Relaxed structures: P-4m2 AlInAs2(100) [zincblende (110)] on Pbca ZnAs(001)

5 cells of AlInAs2(100) on 3 of ZnAs(001), with [001] along [100]; the film is strained by +4.6% and −4.0% in the plane and +0.6% along its normal. The learned potential PET-MAD placed the film on the substrate, for up to three pairs of terminations. DFT then relaxed up to 6 Å on each side of the interface, with the rest of the substrate held and the rest of the film rigid, and the same atoms of each slab alone.

The interface (30 Al, 132 As, 30 In and 72 Zn atoms), relaxed in r2SCAN+rVV10:
264
Lattice="5.6609 0 0 0 21.6443 0 0 0 60.48" pbc="T T F"
As 4.888 0.39 7.385
As 3.6 4 7.383
As 4.888 7.605 7.385
As 3.6 11.214 7.383
As 4.888 14.82 7.385
As 3.6 18.429 7.383
Zn 5.591 2.583 7.937
Zn 2.894 6.191 7.933
Zn 5.591 9.798 7.937
Zn 2.894 13.406 7.933
Zn 5.591 17.012 7.937
Zn 2.894 20.621 7.933
As 2.081 3.061 9.043
As 0.744 6.665 9.044
As 2.081 10.275 9.043
As 0.744 13.88 9.044
As 2.081 17.49 9.043
As 0.744 21.095 9.044
Zn 3.305 1.008 9.348
Zn 5.172 4.617 9.346
Zn 3.305 8.223 9.348
Zn 5.172 11.832 9.346
Zn 3.305 15.437 9.348
Zn 5.172 19.047 9.346
Zn 0.276 0.868 11.022
Zn 2.555 4.474 11.024
Zn 0.276 8.082 11.022
Zn 2.555 11.688 11.024
Zn 0.276 15.297 11.022
Zn 2.555 18.903 11.024
As 4.864 3.087 11.287
As 3.627 6.692 11.288
As 4.864 10.302 11.287
As 3.627 13.906 11.288
As 4.864 17.517 11.287
As 3.627 21.121 11.288
As 2.053 0.534 12.801
As 0.777 4.141 12.801
As 2.053 7.749 12.801
As 0.777 11.356 12.801
As 2.053 14.963 12.801
As 0.777 18.571 12.801
Zn 3.051 2.771 13.041
Zn 5.441 6.379 13.041
Zn 3.051 9.986 13.041
Zn 5.441 13.593 13.041
Zn 3.051 17.201 13.041
Zn 5.441 20.808 13.041
Zn 0.22 2.771 14.797
Zn 2.61 6.379 14.797
Zn 0.22 9.986 14.797
Zn 2.61 13.593 14.797
Zn 0.22 17.201 14.797
Zn 2.61 20.808 14.797
As 4.884 0.534 15.037
As 3.608 4.141 15.037
As 4.884 7.749 15.037
As 3.608 11.356 15.037
As 4.884 14.963 15.037
As 3.608 18.571 15.037
As 2.053 3.074 16.566
As 0.777 6.681 16.566
As 2.053 10.288 16.566
As 0.777 13.896 16.566
As 2.053 17.503 16.566
As 0.777 21.11 16.566
Zn 3.051 0.836 16.807
Zn 5.441 4.444 16.807
Zn 3.051 8.051 16.807
Zn 5.441 11.658 16.807
Zn 3.051 15.266 16.807
Zn 5.441 18.873 16.807
Zn 0.22 0.836 18.562
Zn 2.61 4.444 18.562
Zn 0.22 8.051 18.562
Zn 2.61 11.658 18.562
Zn 0.22 15.266 18.562
Zn 2.61 18.873 18.562
As 4.884 3.074 18.803
As 3.608 6.681 18.803
As 4.884 10.288 18.803
As 3.608 13.896 18.803
As 4.884 17.503 18.803
As 3.608 21.11 18.803
As 2.053 0.534 20.332
As 0.777 4.141 20.332
As 2.053 7.749 20.332
As 0.777 11.356 20.332
As 2.053 14.963 20.332
As 0.777 18.571 20.332
Zn 3.051 2.771 20.572
Zn 5.441 6.379 20.572
Zn 3.051 9.986 20.572
Zn 5.441 13.593 20.572
Zn 3.051 17.201 20.572
Zn 5.441 20.808 20.572
Zn 0.22 2.771 22.328
Zn 2.61 6.379 22.328
Zn 0.22 9.986 22.328
Zn 2.61 13.593 22.328
Zn 0.22 17.201 22.328
Zn 2.61 20.808 22.328
As 4.884 0.534 22.568
As 3.608 4.141 22.568
As 4.884 7.749 22.568
As 3.608 11.356 22.568
As 4.884 14.963 22.568
As 3.608 18.571 22.568
As 0.792 13.837 24.007
As 2.083 3.082 24.134
As 0.731 6.692 24.138
As 2.065 10.28 24.095
As 2.056 17.488 24.058
As 0.73 21.116 24.125
Zn 3.086 15.295 24.284
Zn 5.465 18.868 24.327
Zn 2.981 0.799 24.366
Zn 5.48 4.411 24.367
Zn 3.01 8.036 24.361
Zn 5.444 11.629 24.361
Zn 2.72 11.744 25.977
Zn 0.638 15.274 25.959
Zn 2.784 4.408 26.141
Zn 0.136 8.159 26.076
Zn 2.757 18.69 26.061
Zn 0.014 0.706 26.163
As 3.624 13.963 26.217
As 5.069 17.355 26.269
As 4.947 3.032 26.419
As 4.913 10.398 26.439
As 3.432 6.763 26.46
As 3.316 21.017 26.462
As 0.967 11.606 27.744
Zn 5.438 6.206 27.786
Zn 5.457 13.813 27.803
Zn 5.237 20.204 27.766
As 1.002 4.065 27.853
As 1.774 7.928 27.923
As 2.149 14.838 27.93
As 1.036 18.261 27.856
As 1.608 0.334 28.008
Zn 3.293 16.984 28.02
Zn 3.059 2.381 28.122
Zn 3.001 10.059 28.173
As 4.309 19.046 29.896
As 4.526 1.784 30.002
As 4.983 14.69 30.036
Al 0.216 17.082 30.032
As 4.478 5.953 30.051
As 4.526 10.103 30.064
Al 0.218 12.204 30.102
Al 0.177 21.296 30.138
Al 0.131 3.891 30.22
Al 0.246 7.963 30.189
In 3.083 14.65 31.875
In 3.042 1.671 32.142
As 1.627 12.425 32.098
As 1.584 16.858 32.076
As 1.567 3.826 32.191
In 3.005 6.016 32.197
As 1.528 8.149 32.243
In 3.085 10.241 32.209
In 3.001 19.058 32.162
As 1.482 21.197 32.19
As 4.568 14.651 34.12
As 4.615 1.665 34.225
Al 0.216 3.821 34.24
As 4.63 5.979 34.234
Al 0.247 12.526 34.184
Al 0.231 16.783 34.179
As 4.634 18.975 34.204
Al 0.186 8.149 34.272
As 4.673 10.339 34.26
Al 0.179 21.15 34.264
In 3.048 1.663 36.3
As 1.542 3.831 36.301
In 3.048 5.992 36.3
As 1.542 8.16 36.301
In 3.048 10.321 36.3
As 1.542 12.489 36.301
In 3.048 14.65 36.3
As 1.542 16.817 36.301
In 3.048 18.979 36.3
As 1.542 21.146 36.301
As 4.627 1.659 38.382
Al 0.222 3.826 38.384
As 4.627 5.988 38.382
Al 0.222 8.155 38.384
As 4.627 10.316 38.382
Al 0.222 12.484 38.384
As 4.627 14.645 38.382
Al 0.222 16.813 38.384
As 4.627 18.974 38.382
Al 0.222 21.142 38.384
In 3.048 1.663 40.465
As 1.542 3.831 40.466
In 3.048 5.992 40.465
As 1.542 8.16 40.466
In 3.048 10.321 40.465
As 1.542 12.489 40.466
In 3.048 14.65 40.465
As 1.542 16.817 40.466
In 3.048 18.979 40.465
As 1.542 21.146 40.466
As 4.627 1.659 42.547
Al 0.222 3.826 42.549
As 4.627 5.988 42.547
Al 0.222 8.155 42.549
As 4.627 10.316 42.547
Al 0.222 12.484 42.549
As 4.627 14.645 42.547
Al 0.222 16.813 42.549
As 4.627 18.974 42.547
Al 0.222 21.142 42.549
In 3.048 1.663 44.63
As 1.542 3.831 44.631
In 3.048 5.992 44.63
As 1.542 8.16 44.631
In 3.048 10.321 44.63
As 1.542 12.489 44.631
In 3.048 14.65 44.63
As 1.542 16.817 44.631
In 3.048 18.979 44.63
As 1.542 21.146 44.631
As 4.627 1.659 46.712
Al 0.222 3.826 46.714
As 4.627 5.988 46.712
Al 0.222 8.155 46.714
As 4.627 10.316 46.712
Al 0.222 12.484 46.714
As 4.627 14.645 46.712
Al 0.222 16.813 46.714
As 4.627 18.974 46.712
Al 0.222 21.142 46.714
In 3.038 1.662 48.771
As 1.519 3.827 48.804
In 3.038 5.991 48.771
As 1.519 8.156 48.804
In 3.038 10.32 48.771
As 1.519 12.485 48.804
In 3.038 14.648 48.771
As 1.519 16.814 48.804
In 3.038 18.977 48.771
As 1.519 21.142 48.804
As 4.622 1.66 50.885
Al 0.22 3.824 50.937
As 4.622 5.989 50.885
Al 0.22 8.153 50.937
As 4.622 10.317 50.885
Al 0.22 12.482 50.937
As 4.622 14.646 50.885
Al 0.22 16.811 50.937
As 4.622 18.975 50.885
Al 0.22 21.14 50.937
In 2.617 1.661 52.525
In 2.617 5.99 52.525
In 2.617 10.319 52.525
In 2.617 14.648 52.525
In 2.617 18.977 52.525
As 1.306 3.823 53.138
As 1.306 8.152 53.138
As 1.306 12.481 53.138
As 1.306 16.81 53.138
As 1.306 21.139 53.138

The strained slab of P-4m2 AlInAs2(100) [zincblende (110)] alone (30 Al, 60 As and 30 In atoms), relaxed in r2SCAN+rVV10:
120
Lattice="5.6609 0 0 0 21.6443 0 0 0 38.4" pbc="T T F"
As 4.338 1.635 7.508
As 4.341 5.963 7.51
As 4.341 10.291 7.51
As 4.342 14.621 7.511
As 4.337 18.949 7.509
Al 5.37 3.803 8.229
Al 5.372 8.132 8.229
Al 5.37 12.461 8.229
Al 5.37 16.792 8.228
Al 5.367 21.119 8.228
In 2.953 1.628 9.77
In 2.955 5.958 9.77
In 2.955 10.287 9.77
In 2.954 14.616 9.77
In 2.953 18.945 9.77
As 1.438 3.794 9.935
As 1.437 8.123 9.935
As 1.438 12.452 9.934
As 1.436 16.781 9.935
As 1.435 21.109 9.934
As 4.473 1.632 11.942
As 4.476 5.961 11.942
As 4.475 10.292 11.942
As 4.475 14.62 11.942
As 4.474 18.949 11.942
Al 0.081 3.796 11.999
Al 0.081 8.127 11.998
Al 0.082 12.456 11.998
Al 0.081 16.785 11.999
Al 0.081 21.113 11.999
In 2.923 1.627 14.054
As 1.417 3.795 14.056
In 2.923 5.956 14.054
As 1.417 8.124 14.056
In 2.923 10.285 14.054
As 1.417 12.453 14.056
In 2.923 14.614 14.054
As 1.417 16.782 14.056
In 2.923 18.943 14.054
As 1.417 21.111 14.056
As 4.502 1.623 16.136
Al 0.097 3.79 16.138
As 4.502 5.952 16.136
Al 0.097 8.119 16.138
As 4.502 10.281 16.136
Al 0.097 12.448 16.138
As 4.502 14.61 16.136
Al 0.097 16.777 16.138
As 4.502 18.938 16.136
Al 0.097 21.106 16.138
In 2.923 1.627 18.219
As 1.417 3.795 18.221
In 2.923 5.956 18.219
As 1.417 8.124 18.221
In 2.923 10.285 18.219
As 1.417 12.453 18.221
In 2.923 14.614 18.219
As 1.417 16.782 18.221
In 2.923 18.943 18.219
As 1.417 21.111 18.221
As 4.502 1.623 20.301
Al 0.097 3.79 20.303
As 4.502 5.952 20.301
Al 0.097 8.119 20.303
As 4.502 10.281 20.301
Al 0.097 12.448 20.303
As 4.502 14.61 20.301
Al 0.097 16.777 20.303
As 4.502 18.938 20.301
Al 0.097 21.106 20.303
In 2.923 1.627 22.384
As 1.417 3.795 22.386
In 2.923 5.956 22.384
As 1.417 8.124 22.386
In 2.923 10.285 22.384
As 1.417 12.453 22.386
In 2.923 14.614 22.384
As 1.417 16.782 22.386
In 2.923 18.943 22.384
As 1.417 21.111 22.386
As 4.502 1.623 24.466
Al 0.097 3.79 24.468
As 4.502 5.952 24.466
Al 0.097 8.119 24.468
As 4.502 10.281 24.466
Al 0.097 12.448 24.468
As 4.502 14.61 24.466
Al 0.097 16.777 24.468
As 4.502 18.938 24.466
Al 0.097 21.106 24.468
In 2.913 1.626 26.525
In 2.913 5.955 26.525
In 2.913 10.284 26.525
In 2.913 14.613 26.525
In 2.913 18.942 26.525
As 1.395 3.791 26.558
As 1.395 8.12 26.558
As 1.395 12.449 26.558
As 1.395 16.778 26.558
As 1.395 21.107 26.558
As 4.497 1.624 28.639
As 4.497 5.953 28.639
As 4.497 10.281 28.639
As 4.497 14.61 28.639
As 4.497 18.939 28.639
Al 0.095 3.788 28.691
Al 0.095 8.117 28.691
Al 0.095 12.446 28.691
Al 0.095 16.775 28.691
Al 0.095 21.104 28.691
In 2.492 1.625 30.279
In 2.492 5.954 30.279
In 2.492 10.283 30.279
In 2.492 14.612 30.279
In 2.492 18.941 30.279
As 1.181 3.787 30.892
As 1.181 8.116 30.892
As 1.181 12.445 30.892
As 1.181 16.774 30.892
As 1.181 21.103 30.892

The interface (30 Al, 132 As, 30 In and 72 Zn atoms), relaxed in r2SCAN+rVV10:
264
Lattice="5.6609 0 0 0 21.6443 0 0 0 60.48" pbc="T T F"
As 4.888 0.39 7.265
As 3.6 4 7.263
As 4.888 7.605 7.265
As 3.6 11.214 7.263
As 4.888 14.82 7.265
As 3.6 18.429 7.263
Zn 5.591 2.583 7.817
Zn 2.894 6.191 7.813
Zn 5.591 9.798 7.817
Zn 2.894 13.406 7.813
Zn 5.591 17.012 7.817
Zn 2.894 20.621 7.813
As 2.081 3.061 8.923
As 0.744 6.665 8.924
As 2.081 10.275 8.923
As 0.744 13.88 8.924
As 2.081 17.49 8.923
As 0.744 21.095 8.924
Zn 3.305 1.008 9.228
Zn 5.172 4.617 9.226
Zn 3.305 8.223 9.228
Zn 5.172 11.832 9.226
Zn 3.305 15.437 9.228
Zn 5.172 19.047 9.226
Zn 0.276 0.868 10.902
Zn 2.555 4.474 10.904
Zn 0.276 8.082 10.902
Zn 2.555 11.688 10.904
Zn 0.276 15.297 10.902
Zn 2.555 18.903 10.904
As 4.864 3.087 11.167
As 3.627 6.692 11.168
As 4.864 10.302 11.167
As 3.627 13.906 11.168
As 4.864 17.517 11.167
As 3.627 21.121 11.168
As 2.053 0.534 12.681
As 0.777 4.141 12.681
As 2.053 7.749 12.681
As 0.777 11.356 12.681
As 2.053 14.963 12.681
As 0.777 18.571 12.681
Zn 3.051 2.771 12.921
Zn 5.441 6.379 12.921
Zn 3.051 9.986 12.921
Zn 5.441 13.593 12.921
Zn 3.051 17.201 12.921
Zn 5.441 20.808 12.921
Zn 0.22 2.771 14.677
Zn 2.61 6.379 14.677
Zn 0.22 9.986 14.677
Zn 2.61 13.593 14.677
Zn 0.22 17.201 14.677
Zn 2.61 20.808 14.677
As 4.884 0.534 14.917
As 3.608 4.141 14.917
As 4.884 7.749 14.917
As 3.608 11.356 14.917
As 4.884 14.963 14.917
As 3.608 18.571 14.917
As 2.053 3.074 16.446
As 0.777 6.681 16.446
As 2.053 10.288 16.446
As 0.777 13.896 16.446
As 2.053 17.503 16.446
As 0.777 21.11 16.446
Zn 3.051 0.836 16.686
Zn 5.441 4.444 16.686
Zn 3.051 8.051 16.686
Zn 5.441 11.658 16.686
Zn 3.051 15.266 16.686
Zn 5.441 18.873 16.686
Zn 0.22 0.836 18.442
Zn 2.61 4.444 18.442
Zn 0.22 8.051 18.442
Zn 2.61 11.658 18.442
Zn 0.22 15.266 18.442
Zn 2.61 18.873 18.442
As 4.884 3.074 18.682
As 3.608 6.681 18.682
As 4.884 10.288 18.682
As 3.608 13.896 18.682
As 4.884 17.503 18.682
As 3.608 21.11 18.682
As 2.053 0.534 20.212
As 0.777 4.141 20.212
As 2.053 7.749 20.212
As 0.777 11.356 20.212
As 2.053 14.963 20.212
As 0.777 18.571 20.212
Zn 3.051 2.771 20.452
Zn 5.441 6.379 20.452
Zn 3.051 9.986 20.452
Zn 5.441 13.593 20.452
Zn 3.051 17.201 20.452
Zn 5.441 20.808 20.452
Zn 0.22 2.771 22.208
Zn 2.61 6.379 22.208
Zn 0.22 9.986 22.208
Zn 2.61 13.593 22.208
Zn 0.22 17.201 22.208
Zn 2.61 20.808 22.208
As 4.884 0.534 22.448
As 3.608 4.141 22.448
As 4.884 7.749 22.448
As 3.608 11.356 22.448
As 4.884 14.963 22.448
As 3.608 18.571 22.448
As 0.783 6.63 23.91
As 2.052 10.264 23.931
As 2.064 3.071 23.983
As 0.743 13.898 23.986
As 2.075 17.515 24.007
As 0.742 21.117 24.007
Zn 3.027 0.827 24.248
Zn 3.086 8.068 24.189
Zn 5.457 11.66 24.2
Zn 3.003 15.252 24.227
Zn 5.436 4.413 24.262
Zn 5.463 18.847 24.254
Zn 0.151 0.963 25.924
Zn 2.713 4.549 25.869
Zn 0.563 8.092 25.851
Zn 2.714 11.533 25.902
Zn 0.051 15.201 25.978
Zn 2.777 18.865 25.991
As 3.609 6.774 26.167
As 5.012 10.186 26.15
As 3.35 13.838 26.307
As 4.925 17.48 26.328
As 3.499 21.186 26.34
As 4.883 3.174 26.353
As 0.95 4.383 27.601
Zn 5.261 13.096 27.624
As 1.831 0.737 27.708
Zn 5.478 6.596 27.745
As 0.983 11.141 27.676
As 1.002 18.543 27.687
Zn 5.492 20.69 27.75
As 2.097 7.718 27.809
As 1.667 14.846 27.787
Zn 3.215 9.881 27.908
Zn 2.966 2.889 28.107
Zn 3.063 16.869 28.058
As 4.156 11.83 29.876
As 4.683 7.467 29.977
In 0.268 9.831 30.037
As 4.256 20.388 29.992
As 4.355 2.947 30.12
In 0.245 14.043 30.138
As 4.366 16.205 30.066
In 0.272 0.798 30.161
In 0.25 5.052 30.193
In 0.19 18.33 30.255
Al 3.247 7.44 31.971
As 1.968 9.636 32.029
As 2.004 5.242 32.095
Al 3.15 11.824 32.114
As 1.876 0.928 32.198
Al 3.165 3.042 32.218
As 1.862 13.971 32.164
Al 3.13 16.135 32.157
As 1.936 18.306 32.162
Al 3.179 20.472 32.172
In 0.362 9.594 34.146
In 0.357 5.325 34.167
As 4.457 7.458 34.16
As 4.479 11.762 34.199
In 0.279 13.939 34.247
As 4.465 16.111 34.224
In 0.32 18.267 34.219
As 4.479 20.422 34.246
In 0.284 0.943 34.255
As 4.515 3.138 34.256
As 1.901 0.955 36.293
Al 3.157 3.122 36.295
As 1.901 5.284 36.293
Al 3.157 7.451 36.295
As 1.901 9.613 36.293
Al 3.157 11.78 36.295
As 1.901 13.942 36.293
Al 3.157 16.109 36.295
As 1.901 18.271 36.293
Al 3.157 20.438 36.295
In 0.322 0.959 38.376
As 4.477 3.127 38.377
In 0.322 5.288 38.376
As 4.477 7.456 38.377
In 0.322 9.617 38.376
As 4.477 11.785 38.377
In 0.322 13.946 38.376
As 4.477 16.114 38.377
In 0.322 18.275 38.376
As 4.477 20.443 38.377
As 1.901 0.955 40.458
Al 3.157 3.122 40.46
As 1.901 5.284 40.458
Al 3.157 7.451 40.46
As 1.901 9.613 40.458
Al 3.157 11.78 40.46
As 1.901 13.942 40.458
Al 3.157 16.109 40.46
As 1.901 18.271 40.458
Al 3.157 20.438 40.46
In 0.322 0.959 42.541
As 4.477 3.127 42.542
In 0.322 5.288 42.541
As 4.477 7.456 42.542
In 0.322 9.617 42.541
As 4.477 11.785 42.542
In 0.322 13.946 42.541
As 4.477 16.114 42.542
In 0.322 18.275 42.541
As 4.477 20.443 42.542
As 1.901 0.955 44.623
Al 3.157 3.122 44.625
As 1.901 5.284 44.623
Al 3.157 7.451 44.625
As 1.901 9.613 44.623
Al 3.157 11.78 44.625
As 1.901 13.942 44.623
Al 3.157 16.109 44.625
As 1.901 18.271 44.623
Al 3.157 20.438 44.625
In 0.322 0.959 46.706
As 4.477 3.127 46.708
In 0.322 5.288 46.706
As 4.477 7.456 46.708
In 0.322 9.617 46.706
As 4.477 11.785 46.708
In 0.322 13.946 46.706
As 4.477 16.114 46.708
In 0.322 18.275 46.706
As 4.477 20.443 46.708
As 1.873 0.965 48.819
Al 3.14 3.13 48.764
As 1.873 5.294 48.819
Al 3.14 7.459 48.764
As 1.873 9.623 48.819
Al 3.14 11.788 48.764
As 1.873 13.952 48.819
Al 3.14 16.117 48.764
As 1.873 18.281 48.819
Al 3.14 20.446 48.764
As 4.498 3.126 50.826
As 4.498 7.455 50.826
As 4.498 11.783 50.826
As 4.498 16.112 50.826
As 4.498 20.441 50.826
In 0.352 0.961 50.99
In 0.352 5.29 50.99
In 0.352 9.618 50.99
In 0.352 13.947 50.99
In 0.352 18.276 50.99
Al 2.768 3.135 52.533
Al 2.768 7.464 52.533
Al 2.768 11.793 52.533
Al 2.768 16.122 52.533
Al 2.768 20.451 52.533
As 1.737 0.966 53.251
As 1.737 5.295 53.251
As 1.737 9.624 53.251
As 1.737 13.953 53.251
As 1.737 18.281 53.251

The strained slab of P-4m2 AlInAs2(100) [zincblende (110)] alone (30 Al, 60 As and 30 In atoms), relaxed in r2SCAN+rVV10:
120
Lattice="5.6609 0 0 0 21.6443 0 0 0 38.4" pbc="T T F"
As 4.083 3.098 7.507
As 4.084 7.428 7.51
As 4.085 11.757 7.507
As 4.082 16.086 7.507
As 4.083 20.415 7.507
In 5.395 0.936 8.123
In 5.395 5.265 8.125
In 5.395 9.594 8.125
In 5.396 13.925 8.125
In 5.394 18.253 8.125
Al 2.999 3.099 9.71
Al 2.998 7.429 9.712
Al 2.998 11.757 9.71
Al 2.997 16.087 9.71
Al 2.999 20.416 9.71
As 1.74 0.935 9.765
As 1.74 5.263 9.766
As 1.739 9.591 9.767
As 1.741 13.921 9.766
As 1.741 18.251 9.766
As 4.295 3.103 11.842
As 4.295 7.431 11.844
As 4.294 11.759 11.843
As 4.294 16.088 11.841
As 4.295 20.417 11.842
In 0.151 0.937 11.877
In 0.151 5.266 11.877
In 0.152 9.595 11.877
In 0.151 13.924 11.877
In 0.151 18.253 11.877
As 1.744 0.934 13.935
Al 3 3.101 13.937
As 1.744 5.263 13.935
Al 3 7.43 13.937
As 1.744 9.592 13.935
Al 3 11.759 13.937
As 1.744 13.921 13.935
Al 3 16.088 13.937
As 1.744 18.25 13.935
Al 3 20.417 13.937
In 0.165 0.938 16.018
As 4.32 3.106 16.02
In 0.165 5.267 16.018
As 4.32 7.435 16.02
In 0.165 9.596 16.018
As 4.32 11.764 16.02
In 0.165 13.925 16.018
As 4.32 16.093 16.02
In 0.165 18.254 16.018
As 4.32 20.422 16.02
As 1.744 0.934 18.1
Al 3 3.101 18.102
As 1.744 5.263 18.1
Al 3 7.43 18.102
As 1.744 9.592 18.1
Al 3 11.759 18.102
As 1.744 13.921 18.1
Al 3 16.088 18.102
As 1.744 18.25 18.1
Al 3 20.417 18.102
In 0.165 0.938 20.183
As 4.32 3.106 20.184
In 0.165 5.267 20.183
As 4.32 7.435 20.184
In 0.165 9.596 20.183
As 4.32 11.764 20.184
In 0.165 13.925 20.183
As 4.32 16.093 20.184
In 0.165 18.254 20.183
As 4.32 20.422 20.184
As 1.744 0.934 22.265
Al 3 3.101 22.267
As 1.744 5.263 22.265
Al 3 7.43 22.267
As 1.744 9.592 22.265
Al 3 11.759 22.267
As 1.744 13.921 22.265
Al 3 16.088 22.267
As 1.744 18.25 22.265
Al 3 20.417 22.267
In 0.165 0.938 24.348
As 4.32 3.106 24.35
In 0.165 5.267 24.348
As 4.32 7.435 24.35
In 0.165 9.596 24.348
As 4.32 11.764 24.35
In 0.165 13.925 24.348
As 4.32 16.093 24.35
In 0.165 18.254 24.348
As 4.32 20.422 24.35
Al 2.983 3.109 26.406
Al 2.983 7.438 26.406
Al 2.983 11.767 26.406
Al 2.983 16.096 26.406
Al 2.983 20.425 26.406
As 1.717 0.944 26.461
As 1.717 5.273 26.461
As 1.717 9.602 26.461
As 1.717 13.931 26.461
As 1.717 18.26 26.461
As 4.341 3.105 28.468
As 4.341 7.434 28.468
As 4.341 11.762 28.468
As 4.341 16.091 28.468
As 4.341 20.42 28.468
In 0.195 0.94 28.632
In 0.195 5.269 28.632
In 0.195 9.598 28.632
In 0.195 13.926 28.632
In 0.195 18.255 28.632
Al 2.611 3.114 30.175
Al 2.611 7.443 30.175
Al 2.611 11.772 30.175
Al 2.611 16.101 30.175
Al 2.611 20.43 30.175
As 1.58 0.945 30.893
As 1.58 5.274 30.893
As 1.58 9.603 30.893
As 1.58 13.932 30.893
As 1.58 18.26 30.893
